Relaxed structures from a DFT study of these cases:
- the reaction O-H* + Hf(NMe2)4 → O-Hf(NMe2)3* + HNMe2 (Hf(NMe2)4 = tetrakis(dimethylamido)hafnium) on a disordered RuO2 layer on Ru(0001), with 3.8 OH per nm² (a model of ruthenium's native oxide)
- tetrakis(dimethylamido)hafnium adsorbed on a disordered RuO2 layer on Ru(0001), with 3.8 OH per nm² (a model of ruthenium's native oxide)
- the reaction Hf(NMe2)4 → C8H23HfN4* + H* (by C-H scission; Hf(NMe2)4 = tetrakis(dimethylamido)hafnium) on a disordered RuO2 layer on Ru(0001), with 3.8 OH per nm² (a model of ruthenium's native oxide)

They can include metastable forms and reference structures, such as a clean host or a free molecule. Learned potentials proposed many of the starting structures, and made any amorphous part.

A slab (H6O35Ru91, net moment 3.8 μB), relaxed in r2SCAN+rVV10 with the first 25 atoms held:
132
Lattice="13.485 0 0 -6.7425 11.6784 0 0 0 32.5" pbc="T T F"
Ru 1.348 0.779 6
Ru 4.045 0.779 6
Ru 6.742 0.779 6
Ru 9.439 0.779 6
Ru 12.136 0.779 6
Ru 0 3.114 6
Ru 2.697 3.114 6
Ru 5.394 3.114 6
Ru 8.091 3.114 6
Ru 10.788 3.114 6
Ru -1.349 5.45 6
Ru 1.348 5.45 6
Ru 4.045 5.45 6
Ru 6.742 5.45 6
Ru 9.439 5.45 6
Ru -2.697 7.786 6
Ru 0 7.786 6
Ru 2.697 7.786 6
Ru 5.394 7.786 6
Ru 8.091 7.786 6
Ru -4.046 10.121 6
Ru -1.349 10.121 6
Ru 1.348 10.121 6
Ru 4.045 10.121 6
Ru 6.742 10.121 6
Ru 5.387 1.56 8.03
Ru 1.338 3.899 8.026
Ru 4.035 3.902 8.041
Ru 9.433 3.879 8.014
Ru -2.68 6.225 8.022
Ru -0.017 6.244 8.035
Ru -4.043 8.545 8.04
Ru -1.345 8.57 8.05
Ru 1.354 8.567 8.036
Ru 6.744 8.558 8.016
Ru -5.373 10.916 8.038
Ru -2.701 10.889 8.039
Ru 0.006 1.538 8.068
Ru 8.098 1.547 8.066
Ru 10.782 1.544 8.072
Ru 2.667 1.565 8.072
Ru -1.359 3.895 8.057
Ru 6.745 3.881 8.061
Ru 2.731 6.236 8.053
Ru 5.411 6.208 8.074
Ru 8.074 6.236 8.054
Ru 4.073 8.59 8.067
Ru -0.001 10.893 8.06
Ru 2.714 10.888 8.103
Ru 5.393 10.913 8.069
Ru 9.44 5.42 10.034
Ru 1.346 5.528 10.029
Ru 6.684 0.755 10.113
Ru 4.034 0.872 10.102
Ru 5.386 3.087 10.107
Ru 8.094 3.058 10.113
Ru 10.742 3.093 10.057
Ru -0.031 3.188 10.075
Ru 2.603 3.169 10.136
Ru 6.775 5.359 10.147
Ru -2.687 7.738 10.086
Ru 5.431 7.696 10.144
Ru -0.014 7.797 10.114
Ru 2.777 7.792 10.101
Ru 8.167 7.78 10.126
Ru 1.251 10.029 10.148
Ru -3.992 10.065 10.104
Ru 6.825 10.254 10.063
Ru 1.31 0.83 10.218
Ru 12.167 0.811 10.182
Ru 9.433 0.851 10.201
Ru -1.302 5.44 10.168
Ru 4.103 5.455 10.16
Ru -1.3 10.126 10.158
Ru 4.257 10.05 10.284
O 2.612 10.769 11.384
O -0.588 4.278 11.768
O -2.717 9.89 11.818
O 6.574 0.576 12.037
O 3.988 1.312 11.978
O 8.876 2.188 11.951
O 9.506 5.12 11.952
O 1.194 6.093 11.998
O 5.701 7.388 12.044
O 2.243 3.473 12.103
O 8.461 7.659 12.122
O 2.993 7.962 12.073
O 11.893 1.109 12.203
Ru 6.825 8.925 12.242
O 5.082 9.957 12.235
O 1.294 1.016 12.252
Ru 4.114 3.272 12.344
O 6.885 4.799 12.286
Ru -3.916 11.508 12.345
O 4.16 5.29 12.4
Ru 6.524 11.359 12.379
Ru 6.851 2.476 12.458
Ru -2.989 8.044 12.629
Ru -2.149 5.512 12.708
Ru -0.27 7.497 12.678
Ru 1.695 9.374 12.667
Ru -0.801 10.446 12.787
O -5.399 10.261 12.909
Ru 0.862 4.555 13.151
O 10.996 3.68 13.299
Ru 8.253 5.87 13.253
Ru 2.67 6.452 13.253
Ru 5.793 5.987 13.485
O 5.333 2.749 13.56
O -1.426 8.709 13.588
Ru 12.064 2.099 13.814
Ru 9.312 2.794 13.772
O -0.539 5.835 13.786
O -3.388 6.547 13.816
O 1.306 7.833 13.821
O 0.771 10.566 13.793
O -2.446 11.259 13.859
O 0.117 3.022 14.029
H 4.539 0.474 14.149
H 7.74 0.779 14.124
O 7.645 1.749 14.231
O 8.436 4.298 14.342
O 7.139 7.055 14.316
O 12.902 0.3 14.384
O 4.283 6.989 14.422
O 2.276 4.913 14.598
H 5.492 11.432 14.82
O 10.543 1.93 14.886
H 6.389 4.178 15.023
O 5.668 4.826 14.987
H 4.228 6.597 15.306
H 1.849 5.23 15.405

A slab (C8H30HfN4O35Ru91, net moment 5.8 μB), relaxed in r2SCAN+rVV10 with the first 25 atoms held:
169
Lattice="13.485 0 0 -6.7425 11.6784 0 0 0 32.5" pbc="T T F"
Ru 1.348 0.779 6
Ru 4.045 0.779 6
Ru 6.742 0.779 6
Ru 9.44 0.779 6
Ru 12.136 0.779 6
Ru 0 3.114 6
Ru 2.697 3.114 6
Ru 5.394 3.114 6
Ru 8.091 3.114 6
Ru 10.788 3.114 6
Ru -1.348 5.45 6
Ru 1.348 5.45 6
Ru 4.045 5.45 6
Ru 6.742 5.45 6
Ru 9.44 5.45 6
Ru -2.697 7.786 6
Ru 0 7.786 6
Ru 2.697 7.786 6
Ru 5.394 7.786 6
Ru 8.091 7.786 6
Ru -4.045 10.121 6
Ru -1.348 10.121 6
Ru 1.348 10.121 6
Ru 4.045 10.121 6
Ru 6.742 10.121 6
Ru 5.387 1.563 8.025
Ru 1.339 3.898 8.026
Ru 6.749 3.874 8.046
Ru 9.424 3.878 8.031
Ru -2.673 6.218 8.03
Ru -0.027 6.239 8.043
Ru 2.724 6.236 8.046
Ru 8.088 6.244 8.037
Ru -4.041 8.546 8.041
Ru -1.351 8.563 8.043
Ru 1.348 8.566 8.031
Ru 6.747 8.558 8.019
Ru -5.37 10.918 8.034
Ru -2.708 10.893 8.035
Ru 0.008 1.534 8.083
Ru 10.784 1.533 8.085
Ru 2.668 1.56 8.067
Ru 8.101 1.552 8.077
Ru -1.356 3.901 8.064
Ru 4.046 3.901 8.051
Ru 5.398 6.223 8.054
Ru 4.072 8.597 8.068
Ru -0.004 10.896 8.055
Ru 2.716 10.886 8.095
Ru 5.39 10.921 8.062
Ru 9.439 5.413 10.039
Ru 1.347 5.521 10.027
Ru 6.822 10.25 10.043
Ru 6.671 0.745 10.098
Ru 4.04 0.87 10.106
Ru 5.388 3.087 10.109
Ru 10.738 3.091 10.069
Ru -0.022 3.18 10.079
Ru 2.627 3.17 10.116
Ru 6.764 5.408 10.076
Ru 4.089 5.467 10.144
Ru -2.695 7.719 10.087
Ru 5.422 7.717 10.137
Ru -0.021 7.802 10.11
Ru 2.767 7.798 10.089
Ru 8.164 7.784 10.129
Ru 1.247 10.028 10.133
Ru -3.975 10.053 10.109
Ru -1.307 10.119 10.13
Ru 1.317 0.83 10.247
Ru 12.167 0.842 10.227
Ru 9.423 0.857 10.232
Ru 8.114 3.031 10.167
Ru -1.302 5.447 10.265
Ru 4.244 10.074 10.28
O 2.586 10.747 11.397
O -0.64 4.184 11.792
O 8.915 2.123 11.909
O 9.499 4.984 11.947
O -2.785 9.776 11.854
O 6.499 0.51 12.002
O 4.024 1.313 11.985
O 6.714 5.114 12.037
O 1.196 6.04 11.989
O 2.328 3.456 12.082
O 5.613 7.5 12.071
O 8.454 7.639 12.147
O 2.973 7.969 12.061
O 11.996 1.184 12.206
Ru 6.832 8.969 12.236
O 5.112 10.033 12.224
O 1.366 1.052 12.266
Ru 6.561 11.426 12.331
Ru -3.879 11.498 12.343
Ru 4.199 3.246 12.379
O 4.132 5.3 12.361
Ru 6.979 2.303 12.634
Ru -3.004 7.9 12.645
Ru 1.639 9.327 12.633
Ru -0.303 7.384 12.653
Ru -0.87 10.343 12.744
Ru -2.189 5.303 12.805
O -5.378 10.283 12.884
Ru 0.902 4.471 13.116
Ru 8.154 5.809 13.118
Ru 2.674 6.454 13.237
Ru 5.721 6.089 13.442
O -1.446 8.6 13.586
O 5.391 2.651 13.655
O 7.92 3.916 13.718
O 10.988 3.6 13.844
O -0.523 5.728 13.796
O -3.457 6.391 13.823
O 1.265 7.794 13.801
O 0.705 10.502 13.771
O 0.259 2.951 13.88
O -2.437 11.232 13.869
H 7.83 0.404 14.049
H 4.609 0.452 14.08
Ru 12.226 1.981 14.146
Ru 9.264 2.626 14.087
O 7.7 1.369 14.263
O 7.187 6.928 14.348
O 12.968 0.085 14.377
O 4.233 7.054 14.464
O 2.304 4.884 14.571
H 5.465 11.214 14.623
O 10.493 1.185 14.712
H 5.598 3.973 14.668
O 5.546 4.907 14.951
H 3.578 10.633 15.066
H 4.19 6.522 15.275
H 1.85 5.228 15.351
H 9.921 4.944 15.723
H 1.199 2.075 15.978
H -0.021 4.204 15.98
N 9.074 3.037 16.106
H 8.187 4.953 16.053
H 2.492 9.71 16.095
C 3.468 10.216 16.069
N -0.891 2.293 16.211
H 6.949 2.929 16.158
H 4.237 9.446 16.219
H -1.752 4.234 16.251
C 9.14 4.493 16.33
H 0.351 0.594 16.45
C -0.832 3.728 16.538
C 0.387 1.67 16.593
H 7.769 1.444 16.664
C 7.814 2.535 16.696
Hf 10.622 1.572 16.769
N 3.547 11.258 17.091
H 9.341 4.702 17.384
H 0.6 1.898 17.641
H -0.661 3.865 17.611
H 7.76 2.866 17.736
H 2.249 10.176 18.355
C 3.229 10.672 18.385
H 12.155 0.944 18.654
N 10.532 2.321 18.683
H 3.968 9.91 18.674
H 9.008 3.677 19.172
H 3.192 11.432 19.165
C 11.68 1.687 19.317
H -1.027 2.414 19.595
C 9.898 3.225 19.607
H 10.572 4.04 19.912
H 11.397 1.133 20.223
H 9.59 2.705 20.527

A slab (C8H30HfN4O35Ru91, net moment 3.7 μB), relaxed in r2SCAN+rVV10 with the first 25 atoms held:
169
Lattice="13.485 0 0 -6.7425 11.6784 0 0 0 32.5" pbc="T T F"
Ru 1.348 0.779 6
Ru 4.045 0.779 6
Ru 6.742 0.779 6
Ru 9.44 0.779 6
Ru 12.136 0.779 6
Ru 0 3.114 6
Ru 2.697 3.114 6
Ru 5.394 3.114 6
Ru 8.091 3.114 6
Ru 10.788 3.114 6
Ru -1.348 5.45 6
Ru 1.348 5.45 6
Ru 4.045 5.45 6
Ru 6.742 5.45 6
Ru 9.44 5.45 6
Ru -2.697 7.786 6
Ru 0 7.786 6
Ru 2.697 7.786 6
Ru 5.394 7.786 6
Ru 8.091 7.786 6
Ru -4.045 10.121 6
Ru -1.348 10.121 6
Ru 1.348 10.121 6
Ru 4.045 10.121 6
Ru 6.742 10.121 6
Ru 5.389 1.56 8.029
Ru 1.339 3.9 8.029
Ru 4.038 3.901 8.037
Ru 6.739 3.884 8.041
Ru 9.432 3.885 8.017
Ru -2.678 6.221 8.03
Ru -0.022 6.241 8.041
Ru -4.041 8.545 8.037
Ru -1.342 8.569 8.047
Ru 1.355 8.566 8.037
Ru 6.743 8.555 8.015
Ru -5.373 10.916 8.036
Ru -2.702 10.887 8.038
Ru 0.01 1.54 8.071
Ru 10.779 1.539 8.071
Ru 2.668 1.563 8.07
Ru 8.099 1.55 8.071
Ru -1.356 3.898 8.057
Ru 2.728 6.234 8.052
Ru 5.41 6.214 8.075
Ru 8.08 6.235 8.056
Ru 4.076 8.591 8.071
Ru 0 10.891 8.059
Ru 2.713 10.884 8.099
Ru 5.388 10.913 8.066
Ru 1.345 5.523 10.036
Ru 6.688 0.749 10.112
Ru 4.044 0.864 10.099
Ru 5.38 3.089 10.101
Ru 8.118 3.056 10.125
Ru 10.739 3.089 10.053
Ru -0.032 3.181 10.076
Ru 2.612 3.161 10.13
Ru 6.78 5.357 10.137
Ru 9.446 5.413 10.051
Ru -2.688 7.739 10.083
Ru -0.01 7.793 10.118
Ru 2.775 7.788 10.1
Ru 8.166 7.783 10.12
Ru -3.991 10.062 10.103
Ru 6.822 10.239 10.051
Ru 1.309 0.827 10.234
Ru 12.175 0.825 10.165
Ru 9.423 0.862 10.219
Ru -1.302 5.444 10.204
Ru 4.104 5.451 10.157
Ru 5.432 7.7 10.155
Ru 1.251 10.025 10.151
Ru -1.3 10.128 10.16
Ru 4.245 10.062 10.282
O 2.6 10.769 11.389
O -0.679 4.242 11.8
O -2.712 9.882 11.817
O 8.88 2.3 11.867
O 6.601 0.59 12.042
O 4.009 1.296 11.979
O 9.554 5.062 11.982
O 1.188 6.036 12.008
O 12.003 1.211 12.133
O 2.243 3.458 12.102
O 5.678 7.406 12.068
O 8.453 7.669 12.123
O 2.985 7.938 12.075
O 6.894 4.835 12.239
Ru 6.816 8.953 12.239
O 5.083 10.004 12.224
O 1.32 1.043 12.259
Ru 4.112 3.25 12.338
Ru 6.528 11.425 12.346
Ru -3.914 11.501 12.339
Ru 6.901 2.477 12.428
O 4.164 5.269 12.394
Ru -2.981 8.034 12.608
Ru -0.25 7.46 12.672
Ru 1.701 9.366 12.676
Ru -2.141 5.49 12.753
Ru -0.796 10.453 12.788
O -5.417 10.284 12.902
Ru 0.839 4.472 13.16
Ru 8.261 5.888 13.201
Ru 2.671 6.421 13.241
Ru 5.806 6.01 13.44
O 5.369 2.741 13.565
O -1.408 8.698 13.56
O -0.503 5.829 13.806
O -3.406 6.569 13.824
O 1.306 7.817 13.821
O 0.775 10.567 13.798
Ru 11.9 2.103 13.894
O 11.08 3.867 13.85
O -2.436 11.264 13.868
O 0.101 2.96 14.003
H 4.562 0.496 14.09
H 7.808 0.794 14.08
O 10.31 0.991 14.138
Ru 9.502 2.674 14.055
O 7.702 1.76 14.221
O 12.859 0.283 14.349
O 7.177 6.99 14.347
O 8.397 4.319 14.413
O 4.292 6.963 14.424
O 2.295 4.849 14.587
H 5.388 11.392 14.633
H 5.445 3.945 14.78
O 5.823 4.793 15.083
H 4.229 6.486 15.264
H 1.837 5.174 15.373
H 6.374 0.881 15.892
H 4.696 1.434 15.994
N 9.505 2.787 16.106
H 8.49 7.939 16.052
H 10.876 4.398 16.203
H 9.548 6.544 16.24
H 11.621 2.795 16.306
Hf 7.55 4.089 16.293
H 8.493 0.944 16.356
C 5.661 1.402 16.525
H 10.239 0.863 16.628
C 10.738 3.394 16.604
N 7.526 6.22 16.732
C 8.696 7.065 16.679
H 6.232 7.857 16.675
C 9.346 1.481 16.763
N 6.114 2.732 16.859
H 4.168 3.576 16.969
H 5.488 6.335 17.198
C 6.392 6.938 17.252
H 5.496 0.802 17.433
C 5.066 3.425 17.588
H 10.724 3.413 17.696
H 8.964 7.432 17.679
H 9.182 1.65 17.832
H 5.4 4.411 17.932
H 9.903 5.502 18.193
H 6.563 7.229 18.3
N 8.259 4.193 18.385
H 4.767 2.871 18.49
C 9.249 5.081 18.95
H 6.963 2.707 19.099
C 7.563 3.534 19.471
H 8.79 5.919 19.503
H 9.878 4.544 19.675
H 6.905 4.222 20.028
H 8.287 3.146 20.203

A slab (C8H30HfN4O35Ru91, net moment 2.2 μB), relaxed in r2SCAN+rVV10 with the first 25 atoms held:
169
Lattice="13.485 0 0 -6.7425 11.6784 0 0 0 32.5" pbc="T T F"
Ru 1.348 0.779 6
Ru 4.045 0.779 6
Ru 6.742 0.779 6
Ru 9.44 0.779 6
Ru 12.136 0.779 6
Ru 0 3.114 6
Ru 2.697 3.114 6
Ru 5.394 3.114 6
Ru 8.091 3.114 6
Ru 10.788 3.114 6
Ru -1.348 5.45 6
Ru 1.348 5.45 6
Ru 4.045 5.45 6
Ru 6.742 5.45 6
Ru 9.44 5.45 6
Ru -2.697 7.786 6
Ru 0 7.786 6
Ru 2.697 7.786 6
Ru 5.394 7.786 6
Ru 8.091 7.786 6
Ru -4.045 10.121 6
Ru -1.348 10.121 6
Ru 1.348 10.121 6
Ru 4.045 10.121 6
Ru 6.742 10.121 6
Ru 5.386 1.561 8.031
Ru 1.339 3.9 8.026
Ru 4.038 3.901 8.041
Ru 9.43 3.88 8.016
Ru -2.681 6.225 8.021
Ru -0.018 6.245 8.035
Ru 2.728 6.232 8.046
Ru -4.046 8.545 8.042
Ru 1.35 8.568 8.034
Ru 6.746 8.558 8.019
Ru -5.371 10.918 8.04
Ru -2.701 10.89 8.04
Ru 0.005 1.537 8.069
Ru 8.097 1.548 8.067
Ru 10.782 1.542 8.074
Ru 2.668 1.563 8.074
Ru -1.36 3.894 8.055
Ru 6.744 3.881 8.061
Ru 5.409 6.208 8.07
Ru 8.074 6.239 8.056
Ru -1.347 8.57 8.051
Ru 4.074 8.593 8.062
Ru -0.001 10.893 8.062
Ru 2.714 10.885 8.101
Ru 5.395 10.915 8.069
Ru 9.437 5.424 10.032
Ru 1.345 5.528 10.03
Ru 6.681 0.753 10.113
Ru 4.037 0.873 10.11
Ru 5.385 3.088 10.112
Ru 8.101 3.058 10.118
Ru 10.742 3.092 10.056
Ru -0.03 3.188 10.074
Ru 2.607 3.172 10.129
Ru 6.773 5.365 10.144
Ru -2.69 7.737 10.087
Ru 5.423 7.695 10.136
Ru -0.017 7.797 10.116
Ru 2.772 7.792 10.083
Ru 8.168 7.78 10.14
Ru 1.25 10.025 10.15
Ru -3.992 10.065 10.105
Ru 6.828 10.256 10.064
Ru 1.314 0.835 10.218
Ru 9.43 0.847 10.2
Ru 12.169 0.81 10.188
Ru -1.302 5.437 10.163
Ru 4.102 5.455 10.152
Ru -1.3 10.124 10.16
Ru 4.255 10.053 10.278
O 2.609 10.765 11.387
O -0.598 4.264 11.765
O -2.703 9.885 11.825
O 8.855 2.166 11.921
O 9.501 5.104 11.939
O 6.562 0.574 12.038
O 4.006 1.311 11.995
O 1.202 6.091 11.993
O 5.703 7.391 12.041
O 2.978 7.97 12.04
O 2.258 3.47 12.102
O 11.899 1.106 12.22
O 8.439 7.657 12.165
Ru 6.824 8.939 12.239
O 5.082 9.959 12.229
O 1.3 1.016 12.254
O 6.875 4.877 12.277
Ru -3.906 11.506 12.343
Ru 4.131 3.258 12.36
O 4.177 5.275 12.356
Ru 6.523 11.36 12.382
Ru 6.847 2.458 12.492
Ru -2.986 8.038 12.628
Ru -2.146 5.491 12.699
Ru -0.25 7.49 12.681
Ru 1.699 9.371 12.677
Ru -0.8 10.437 12.79
O -5.392 10.263 12.922
Ru 0.864 4.538 13.133
Ru 2.712 6.443 13.244
O 10.99 3.671 13.296
Ru 8.278 5.868 13.254
Ru 5.762 6.059 13.46
O 5.345 2.797 13.644
O -1.422 8.695 13.592
Ru 12.076 2.108 13.825
Ru 9.322 2.757 13.757
O -0.534 5.818 13.776
O -3.379 6.531 13.82
O 1.331 7.826 13.833
O 0.774 10.564 13.807
O -2.44 11.267 13.88
H 4.565 0.495 14.106
H 7.756 0.723 14.102
O 0.144 3.016 14.085
O 7.666 1.693 14.232
O 8.438 4.262 14.293
O 4.254 6.936 14.252
O 12.974 0.327 14.406
O 2.307 4.885 14.57
O 7.178 6.988 14.564
H 0.362 0.55 14.76
O 10.578 1.944 14.918
H 5.735 4.006 14.997
H 6.345 9.151 15.11
O 5.869 4.953 15.157
H 1.894 5.232 15.371
H -4.253 8.079 15.595
H 4.902 9.968 15.741
H 4.638 7.633 15.769
C 5.734 9.307 15.998
H 10.484 4.333 16.194
H -3.326 6.076 16.296
Hf 6.923 6.299 16.539
N 5.256 8.008 16.509
C -4.312 8.454 16.618
H -4.539 9.53 16.564
H 8.882 2.775 16.655
N 8.555 4.836 16.835
C 9.967 5.115 16.764
H 6.35 9.792 16.756
H 4.112 4.868 16.906
H 7.228 3.251 17.139
H -3.314 8.36 17.072
C 8.287 3.483 17.244
N 8.163 7.746 17.379
H 3.669 8.969 17.544
C 4.447 8.218 17.718
H 10.404 5.117 17.775
C 4.537 4.71 17.899
N 5.823 5.358 18.011
H 3.983 7.283 18.022
H 4.62 3.623 18.059
H 8.575 3.339 18.297
H 5.086 8.568 18.53
H 3.826 5.082 18.654
C 8.075 8.27 18.722
H 7.893 9.356 18.713
C 6.372 5.198 19.339
H 7.262 7.802 19.281
H -4.477 8.112 19.286
H 7.388 5.599 19.4
H 6.426 4.135 19.622
H 5.762 5.704 20.104

A slab (C8H30HfN4O35Ru91, net moment 5.9 μB), relaxed in r2SCAN+rVV10 with the first 25 atoms held:
169
Lattice="13.485 0 0 -6.7425 11.6784 0 0 0 32.5" pbc="T T F"
Ru 1.348 0.779 6
Ru 4.045 0.779 6
Ru 6.742 0.779 6
Ru 9.44 0.779 6
Ru 12.136 0.779 6
Ru 0 3.114 6
Ru 2.697 3.114 6
Ru 5.394 3.114 6
Ru 8.091 3.114 6
Ru 10.788 3.114 6
Ru -1.348 5.45 6
Ru 1.348 5.45 6
Ru 4.045 5.45 6
Ru 6.742 5.45 6
Ru 9.44 5.45 6
Ru -2.697 7.786 6
Ru 0 7.786 6
Ru 2.697 7.786 6
Ru 5.394 7.786 6
Ru 8.091 7.786 6
Ru -4.045 10.121 6
Ru -1.348 10.121 6
Ru 1.348 10.121 6
Ru 4.045 10.121 6
Ru 6.742 10.121 6
Ru 5.387 1.564 8.024
Ru 1.339 3.898 8.026
Ru 6.749 3.874 8.046
Ru 9.424 3.878 8.031
Ru -2.673 6.218 8.03
Ru -0.027 6.239 8.043
Ru 2.724 6.236 8.046
Ru 8.088 6.244 8.037
Ru -4.041 8.546 8.041
Ru -1.351 8.563 8.043
Ru 1.348 8.566 8.031
Ru 6.747 8.558 8.019
Ru -5.37 10.918 8.034
Ru -2.708 10.893 8.035
Ru 0.008 1.534 8.083
Ru 10.784 1.533 8.085
Ru 2.668 1.56 8.067
Ru 8.101 1.552 8.077
Ru -1.356 3.901 8.064
Ru 4.046 3.902 8.051
Ru 5.398 6.224 8.054
Ru 4.072 8.598 8.068
Ru -0.004 10.896 8.055
Ru 2.716 10.886 8.095
Ru 5.39 10.921 8.062
Ru 9.439 5.413 10.038
Ru 1.346 5.521 10.026
Ru 6.822 10.25 10.043
Ru 6.67 0.745 10.098
Ru 4.04 0.87 10.106
Ru 5.387 3.088 10.109
Ru 10.738 3.091 10.069
Ru -0.022 3.181 10.08
Ru 2.627 3.171 10.116
Ru 6.764 5.408 10.076
Ru 4.089 5.467 10.143
Ru -2.695 7.719 10.087
Ru 5.421 7.717 10.137
Ru -0.021 7.802 10.109
Ru 2.767 7.798 10.089
Ru 8.164 7.784 10.129
Ru 1.247 10.028 10.133
Ru -3.975 10.053 10.11
Ru -1.307 10.12 10.13
Ru 1.317 0.83 10.246
Ru 12.167 0.842 10.228
Ru 9.423 0.858 10.232
Ru 8.114 3.032 10.167
Ru -1.302 5.447 10.264
Ru 4.244 10.074 10.28
O 2.586 10.747 11.397
O -0.64 4.186 11.792
O 8.915 2.124 11.908
O 9.499 4.985 11.948
O -2.785 9.776 11.854
O 6.499 0.51 12.002
O 4.024 1.314 11.985
O 6.713 5.114 12.037
O 1.194 6.042 11.989
O 2.327 3.456 12.082
O 5.612 7.5 12.071
O 8.453 7.639 12.147
O 2.972 7.969 12.061
O 11.995 1.184 12.207
Ru 6.831 8.969 12.237
O 5.111 10.033 12.224
O 1.365 1.051 12.265
Ru 6.56 11.426 12.332
Ru -3.88 11.498 12.343
Ru 4.199 3.246 12.38
O 4.131 5.3 12.361
Ru 6.979 2.304 12.633
Ru -3.005 7.901 12.646
Ru 1.639 9.328 12.633
Ru -0.304 7.386 12.653
Ru -0.87 10.343 12.744
Ru -2.189 5.305 12.805
O -5.378 10.283 12.884
Ru 0.902 4.473 13.115
Ru 8.153 5.809 13.118
Ru 2.672 6.453 13.237
Ru 5.719 6.089 13.442
O -1.447 8.602 13.587
O 5.391 2.651 13.655
O 7.919 3.917 13.718
O 10.987 3.602 13.843
O -0.523 5.73 13.796
O -3.458 6.392 13.823
O 1.265 7.794 13.801
O 0.705 10.503 13.771
O 0.258 2.953 13.878
O -2.437 11.233 13.869
H 7.83 0.404 14.047
H 4.609 0.453 14.08
Ru 12.225 1.984 14.146
Ru 9.265 2.627 14.086
O 7.701 1.369 14.261
O 7.186 6.929 14.347
O 12.972 0.09 14.379
O 4.232 7.053 14.464
O 2.304 4.884 14.571
H 5.473 11.217 14.632
O 10.492 1.188 14.714
H 5.599 3.973 14.669
O 5.546 4.907 14.951
H 3.584 10.64 15.059
H 4.188 6.522 15.275
H 1.85 5.227 15.352
H 9.903 4.95 15.724
H 1.2 2.101 15.975
H -0.04 4.222 15.97
N 9.074 3.035 16.105
H 8.169 4.943 16.056
H 2.523 9.702 16.102
C 3.494 10.216 16.061
N -0.891 2.303 16.21
H 6.949 2.902 16.16
H 4.271 9.45 16.194
H -1.769 4.236 16.253
C 9.126 4.491 16.332
H 0.364 0.613 16.446
C -0.842 3.739 16.534
C 0.392 1.69 16.59
H 7.787 1.428 16.664
C 7.821 2.519 16.697
Hf 10.628 1.573 16.771
N 3.584 11.253 17.088
H 9.327 4.701 17.386
H 0.605 1.918 17.639
H -0.665 3.879 17.605
H 7.764 2.849 17.737
H 2.319 10.15 18.368
C 3.295 10.655 18.383
H 12.172 0.967 18.656
N 10.531 2.323 18.684
H 4.045 9.898 18.653
H 8.993 3.663 19.173
H 3.265 11.408 19.17
C 11.689 1.706 19.317
H -1.027 2.444 19.591
C 9.889 3.223 19.607
H 10.555 4.047 19.906
H 11.415 1.153 20.227
H 9.59 2.703 20.529
